Relaxed point defects in Mg3V2O8 (Cmce)

Each is one defect in a periodic cell, named by the atoms that it adds and removes. Nearby atoms may have rearranged, and its site needn't be the most stable one. Unless it was free, the lattice is the bulk crystal's, which may come from another functional.

Cr in place of one V atom (CrMg18O48V11, charge +1), relaxed in r2SCAN:
78
Lattice="6.0315 0 -8.2917 -3.0157 -5.7188 -8.2917 -3.0157 5.7188 -8.2917" pbc="T T T"
O 0.002 0.061 -22.824
V 0.001 -1.358 -21.714
O 1.387 -1.306 -20.716
O 1.324 1.372 -20.664
Cr 0 1.405 -19.715
Mg -1.546 -1.583 -18.654
Mg 1.545 -1.582 -18.654
O -3.001 -0.04 -18.71
O 0 0.069 -18.665
O -0.002 -2.845 -18.471
V -3.002 1.369 -17.59
O 1.392 -4.376 -16.616
O -1.619 -1.339 -16.592
O 1.621 -1.341 -16.592
O -1.617 1.333 -16.592
O 1.606 1.339 -16.592
O 1.39 4.372 -16.584
Mg 0.001 -0.017 -16.547
V -3.009 -1.374 -15.594
V 3.009 -1.374 -15.591
O 3.012 -2.848 -14.7
O -0.001 2.879 -14.698
Mg 1.503 -4.17 -14.572
Mg -4.517 1.553 -14.575
O -3.028 0.037 -14.469
O 0.003 0.022 -14.527
O 3.01 0.035 -14.479
Mg -1.509 1.553 -14.507
Mg 1.507 1.555 -14.508
O 0.019 -2.86 -14.305
O -3.033 2.859 -14.309
O 3.016 2.889 -14.299
V 0.022 -1.389 -13.418
Mg -0.05 5.662 -12.45
O -1.613 -4.387 -12.44
O 1.691 -4.35 -12.373
O -1.365 -1.367 -12.427
O 1.412 -1.365 -12.425
Mg -2.964 -0.056 -12.445
Mg 3.015 0.007 -12.442
O -1.404 1.332 -12.437
O 1.376 1.34 -12.43
O -1.653 4.353 -12.438
O 1.631 4.412 -12.425
V -0.016 1.366 -11.446
O -2.993 -2.886 -10.559
O 3.013 -2.909 -10.557
O -0.024 2.834 -10.557
Mg -1.495 -1.563 -10.35
Mg 1.488 -1.501 -10.355
Mg 4.543 -1.505 -10.362
O -3.029 -0.037 -10.41
O 3.013 -0.038 -10.404
Mg -1.524 4.153 -10.36
O -0.01 -0.035 -10.321
O 0.031 -2.879 -10.182
O -3.045 2.839 -10.178
V -3.03 1.371 -9.286
V 3.013 1.388 -9.301
O -1.384 -4.378 -8.32
O -1.633 -1.348 -8.283
O 1.633 -1.341 -8.29
Mg -0.01 0.008 -8.285
O -1.645 1.346 -8.293
O 1.637 1.349 -8.3
O -1.382 4.373 -8.287
Mg -3.008 5.713 -8.296
V 3.02 -1.374 -7.298
O 0.006 2.877 -6.414
O -0.004 0.025 -6.25
O 3.035 0.041 -6.177
Mg 1.512 1.549 -6.217
Mg -1.508 1.554 -6.217
V -0.023 -1.384 -5.138
O -1.411 -1.363 -4.14
O -1.377 1.34 -4.141
V 0.015 1.366 -3.158
O 0.009 -0.04 -2.039

Cr in place of one V atom (CrMg48O128V31, charge -1, atomic moments summing to 1.8 μB), relaxed in r2SCAN:
208
Lattice="0 11.4376 8.2917 0 11.4376 -8.2917 -12.063 0 8.2917" pbc="T T T"
Mg 0 11.44 -8.281
O -0.001 11.451 -6.269
O -0.001 8.583 -6.039
V -0.002 10.054 -5.137
O -1.397 10.053 -4.159
O -1.434 12.762 -4.174
Mg -2.971 11.466 -4.135
Mg -0.001 17.142 -4.143
Cr 0.001 12.821 -3.164
O -3.003 8.567 -2.264
O -0.001 14.303 -2.232
O -0.001 5.679 -2.114
Mg -4.513 9.894 -2.074
Mg -1.479 9.919 -2.081
O -3.034 11.402 -2.096
Mg -4.524 15.608 -2.078
Mg -1.491 15.562 -2.079
O -0.001 17.135 -2.109
O -3.017 5.688 -2.034
O -0.001 11.344 -2.02
O -6.034 11.405 -2.036
O -3.013 17.122 -2.04
O 0 8.54 -1.879
O -6.026 8.566 -1.883
O -3.037 14.286 -1.872
O -0.001 20.006 -1.885
V -6.032 7.096 -0.994
V -0.001 7.085 -0.987
V -9.049 12.815 -0.986
V -3.022 12.813 -0.991
V -0.001 18.535 -0.995
O -1.39 4.378 -0.002
Mg -3.015 5.721 0.002
O -7.421 7.061 -0.005
O -4.647 7.063 -0.001
O -1.392 7.061 0.003
O -10.43 10.097 -0.004
O -7.653 10.091 -0.002
O -4.409 10.086 0.005
O -1.637 10.086 0.014
Mg -6.029 11.435 0
Mg -0.001 11.46 -0.039
O -10.428 12.784 0.012
O -7.656 12.782 -0.004
O -4.412 12.778 0.004
O -1.643 12.782 0.01
O -7.418 15.816 0
O -4.646 15.817 0.002
O -1.39 15.816 0.009
Mg -3.01 17.153 -0.005
O -1.391 18.5 -0.005
V 0 4.345 0.988
V -9.043 10.058 0.99
V -3.021 10.058 0.998
V -6.032 15.781 0.992
V 0 15.776 0.993
O 0 2.879 1.866
O -9.045 8.584 1.875
O -3.016 8.588 1.889
O -6.032 14.31 1.879
O -0.001 14.306 1.886
O -3.019 20.021 1.875
O -3.023 5.757 2.032
O -6.032 11.469 2.037
O -0.001 11.465 2.028
O -3.016 17.187 2.035
O -3.035 0.019 2.1
Mg -4.519 1.543 2.073
Mg -1.497 1.544 2.129
O -6.035 5.752 2.11
O 0 5.751 2.113
Mg -10.56 7.271 2.069
Mg -7.543 7.266 2.073
Mg -4.525 7.27 2.076
Mg -1.509 7.263 2.075
O -9.028 11.457 2.101
O -3.018 11.469 2.116
Mg -10.567 12.981 2.129
Mg -7.545 12.981 2.073
Mg -4.524 12.983 2.071
Mg -1.509 12.981 2.068
O -6.029 17.19 2.11
O -0.001 17.186 2.111
Mg -4.522 18.704 2.073
Mg -1.505 18.709 2.069
O -3.027 2.881 2.246
O -9.038 14.319 2.246
O -6.037 8.589 2.27
O -0.001 8.589 2.268
O -3.017 14.31 2.269
O -6.028 20.027 2.271
V -3.028 4.341 3.146
V -0.002 10.063 3.149
V -9.037 15.779 3.146
V -9.05 4.343 3.154
V -6.039 10.063 3.156
V -3.015 15.781 3.155
V -6.026 21.5 3.157
O -7.425 1.346 4.147
O -4.656 1.345 4.147
O -10.437 4.371 4.146
O -7.662 4.377 4.144
O -4.417 4.375 4.141
O -1.644 4.386 4.131
Mg -6.033 5.72 4.146
O -10.434 7.054 4.145
O -7.66 7.066 4.15
O -1.625 7.065 4.149
O -10.67 10.054 4.132
O -7.425 10.101 4.142
O -4.651 10.095 4.149
O -1.388 10.098 4.144
Mg -3.018 11.438 4.148
O -10.627 12.764 4.118
O -7.405 12.783 4.147
O -4.637 12.784 4.146
O -1.387 12.781 4.147
O -10.421 15.823 4.132
O -7.648 15.812 4.142
O -4.403 15.814 4.145
O -1.628 15.809 4.146
Mg -6.032 17.157 4.146
Mg -0.001 17.156 4.144
O -10.439 18.503 4.149
O -1.63 18.492 4.145
O -7.414 21.533 4.15
O -4.639 21.539 4.143
O -4.403 7.061 4.15
Mg -9.093 11.467 4.157
O -7.66 18.5 4.15
O -4.404 18.503 4.15
V -6.037 1.377 5.139
V -9.051 7.1 5.14
V -3.013 7.092 5.139
V -6.025 12.815 5.14
V 0 12.814 5.138
V -9.051 18.53 5.139
V -3.013 18.537 5.14
O -6.037 2.849 6.027
O -9.061 8.568 6.027
O -3.017 8.565 6.026
O -6.026 14.287 6.028
O 0 14.283 6.027
O -9.047 20.003 6.026
Mg -10.556 4.173 6.221
Mg -7.543 4.17 6.218
O -6.033 5.688 6.181
Mg -10.585 9.92 6.211
Mg -7.55 9.895 6.218
Mg -4.526 9.89 6.221
Mg -1.508 9.889 6.221
O -9.03 11.403 6.196
O -3.014 11.407 6.184
Mg -10.573 15.563 6.214
Mg -7.54 15.608 6.214
Mg -4.521 15.608 6.219
Mg -1.508 15.609 6.222
O -6.031 17.125 6.182
Mg -10.555 21.327 6.22
Mg -7.538 21.328 6.221
O -9.046 5.689 6.257
O -6.029 11.404 6.256
O 0 11.41 6.26
O -9.051 17.123 6.252
O -9.051 2.848 6.415
O -6.038 8.566 6.408
O -9.027 14.286 6.422
O -3.013 14.285 6.416
V -6.033 7.096 7.297
V -9.042 12.813 7.302
V -3.014 12.814 7.307
O -10.673 4.378 8.29
Mg -9.049 5.72 8.293
O -10.673 7.06 8.295
O -7.418 7.064 8.29
O -4.645 7.061 8.286
O -10.425 10.087 8.306
O -7.653 10.085 8.296
O -4.41 10.091 8.289
O -1.633 10.096 8.288
Mg -6.035 11.435 8.292
O -10.422 12.783 8.302
O -7.652 12.778 8.296
O -4.408 12.782 8.289
O -1.636 12.783 8.305
O -10.673 15.816 8.301
O -7.417 15.817 8.294
O -4.645 15.816 8.292
Mg -9.054 17.153 8.287
O -10.675 18.499 8.287
V -9.041 10.058 9.29
V -3.02 10.057 9.281
V -6.031 15.78 9.285
O -9.047 8.588 10.181
O -6.031 14.31 10.172
O -9.042 5.757 10.324
O -6.032 11.469 10.329
O -9.049 17.187 10.326
Mg -10.555 7.264 10.367
Mg -7.54 7.269 10.368
O -9.045 11.47 10.408
Mg -10.555 12.981 10.36
Mg -7.54 12.983 10.363
O -9.047 14.31 10.561
O -10.678 10.098 12.435
Mg -9.046 11.437 12.439
O -10.676 12.781 12.438
O -9.051 11.407 14.475

Cr in place of one V atom (CrMg48O128V31, atomic moments summing to 0.9 μB), relaxed in r2SCAN:
208
Lattice="0 11.4376 8.2917 0 11.4376 -8.2917 -12.063 0 8.2917" pbc="T T T"
O -0.001 11.471 -6.255
O -3.01 11.474 -6.175
O 0.001 8.594 -6.026
O -1.388 10.098 -4.151
Mg 0 5.719 -4.146
Mg -3.011 11.447 -4.137
O -1.377 12.794 -4.124
O -3.013 8.567 -2.266
O -0.024 14.272 -2.271
O 0 5.688 -2.11
Mg -4.523 9.889 -2.073
Mg -1.505 9.895 -2.081
O -3.018 11.405 -2.106
Mg -4.527 15.609 -2.072
Mg -1.516 15.609 -2.071
O -0.004 17.12 -2.11
O -3.015 5.687 -2.036
O -6.032 11.405 -2.035
O -3.018 17.125 -2.035
O -6.031 8.565 -1.881
O 0.001 8.569 -1.881
O -3.021 14.285 -1.882
O 0 20.002 -1.881
V -6.032 7.095 -0.993
V 0 7.098 -0.994
V -9.048 12.814 -0.991
V -3.016 12.815 -0.993
V -0.002 18.531 -0.994
Mg -0.001 0 0.001
O -1.385 4.376 0.003
Mg -3.015 5.719 -0.001
O -7.421 7.061 -0.004
O -4.645 7.062 -0.003
O -1.387 7.064 -0.003
O -10.434 10.094 0.002
O -7.658 10.093 0.003
O -4.4 10.095 0.002
O -1.623 10.099 -0.003
Mg -6.03 11.438 0.001
O -10.435 12.781 0.001
O -7.661 12.78 0
O -4.404 12.783 -0.002
O -1.63 12.783 -0.002
O -7.419 15.813 0.003
O -4.644 15.813 0.004
O -1.39 15.814 0.003
Mg -3.017 17.158 0.001
O -1.389 18.501 -0.003
V -9.046 10.06 0.993
V -3.01 10.063 0.99
V -6.032 15.78 0.994
V -0.001 15.78 0.992
O -9.046 8.59 1.88
O -3.013 8.592 1.877
O -6.032 14.309 1.882
O 0 14.311 1.881
O -3.015 20.031 1.883
O -3.015 5.751 2.036
O -6.03 11.469 2.037
O 0.001 11.47 2.031
O -3.016 17.19 2.037
Mg -4.522 1.549 2.075
Mg -1.5 1.554 2.084
O -6.03 5.751 2.11
O 0.001 5.752 2.11
Mg -10.556 7.268 2.072
Mg -7.539 7.266 2.072
Mg -4.522 7.268 2.072
Mg -1.507 7.268 2.072
O -9.046 11.468 2.113
O -3.014 11.47 2.109
Mg -10.558 12.977 2.078
Mg -7.539 12.985 2.075
Mg -4.523 12.986 2.073
Mg -1.507 12.986 2.072
O -6.031 17.189 2.111
O 0 17.189 2.109
Mg -4.523 18.707 2.074
Mg -1.507 18.706 2.073
O -3.014 2.872 2.269
O -6.03 8.591 2.263
O 0.001 8.592 2.264
O -9.052 14.303 2.272
O -3.016 14.311 2.265
O -6.031 20.03 2.266
V -9.047 4.343 3.153
V -3.016 4.343 3.154
V -12.061 10.063 3.155
V -6.028 10.059 3.154
V 0.001 10.063 3.15
V -9.049 15.778 3.153
V -3.016 15.781 3.154
V -6.03 21.5 3.154
O -7.419 1.344 4.148
O -4.644 1.347 4.15
O -10.435 4.375 4.144
O -7.66 4.375 4.144
O -4.403 4.376 4.144
O -1.628 4.374 4.145
Mg -6.032 5.719 4.146
Mg -0.001 5.718 4.146
O -10.434 7.062 4.148
O -7.659 7.063 4.147
O -4.403 7.063 4.147
O -1.629 7.062 4.148
O -10.668 10.088 4.142
O -7.414 10.088 4.146
O -4.64 10.093 4.144
O -1.386 10.095 4.143
Mg -9.038 11.424 4.147
Mg -3.014 11.438 4.146
O -7.418 12.778 4.149
O -4.643 12.781 4.148
O -1.386 12.782 4.147
O -10.437 15.809 4.142
O -7.661 15.811 4.143
O -4.403 15.813 4.144
O -1.628 15.813 4.144
Mg -6.032 17.156 4.146
O -10.436 18.499 4.148
O -7.661 18.499 4.148
O -4.403 18.501 4.149
O -1.627 18.502 4.148
O -7.418 21.532 4.144
O -4.642 21.535 4.144
O -10.68 12.757 4.172
V -6.032 1.377 5.139
V -9.047 7.095 5.138
V -3.016 7.096 5.139
Cr -12.053 12.822 5.137
V -6.03 12.813 5.14
V 0.001 12.814 5.139
V -9.049 18.531 5.139
V -3.015 18.534 5.139
O -6.033 2.847 6.028
O -9.045 8.564 6.027
O -3.014 8.566 6.027
O -6.032 14.284 6.027
O 0.001 14.284 6.027
O -9.048 20.002 6.027
Mg -10.555 4.171 6.219
Mg -7.54 4.17 6.219
O -6.033 5.687 6.182
Mg -10.552 9.89 6.215
Mg -7.536 9.887 6.222
Mg -4.521 9.89 6.221
Mg -1.507 9.89 6.219
O -12.057 11.418 6.231
O -9.044 11.402 6.182
O -3.014 11.407 6.183
Mg -10.564 15.598 6.212
Mg -7.541 15.607 6.218
Mg -4.523 15.608 6.219
Mg -1.507 15.609 6.219
O -6.033 17.123 6.182
Mg -10.555 21.326 6.218
Mg -7.54 21.326 6.219
O -9.047 5.687 6.256
O -6.029 11.405 6.257
O 0.001 11.406 6.256
O -9.052 17.12 6.254
O -9.048 2.846 6.412
O -6.029 8.565 6.413
O -9.049 14.284 6.407
O -3.015 14.285 6.413
V -6.032 7.095 7.3
V -9.047 12.814 7.296
V -3.014 12.815 7.302
O -10.673 4.375 8.294
Mg -9.047 5.719 8.292
O -10.676 7.063 8.289
O -7.42 7.063 8.29
O -4.645 7.063 8.291
O -10.434 10.098 8.29
O -7.658 10.094 8.295
O -4.399 10.097 8.297
O -1.627 10.095 8.296
Mg -6.03 11.439 8.293
Mg -12.06 11.45 8.28
O -10.434 12.787 8.288
O -7.66 12.781 8.288
O -4.402 12.783 8.291
O -1.628 12.783 8.295
O -10.678 15.81 8.289
O -7.418 15.812 8.293
O -4.643 15.812 8.294
Mg -9.049 17.154 8.29
O -10.678 18.498 8.289
V -12.061 4.342 9.285
V -9.048 10.062 9.283
V -3.013 10.065 9.29
V -6.031 15.78 9.284
O -12.057 2.874 10.176
O -9.048 8.592 10.171
O -6.03 14.31 10.173
O -9.048 5.75 10.328
O -6.031 11.471 10.328
O -9.048 17.188 10.326
Mg -10.555 7.268 10.365
Mg -7.54 7.268 10.365
O -9.047 11.471 10.401
Mg -10.555 12.987 10.363
Mg -7.539 12.987 10.364
O -9.047 14.311 10.556
O -10.676 10.095 12.434
Mg -9.047 11.438 12.437
O -10.675 12.782 12.439
O -9.048 11.405 14.474
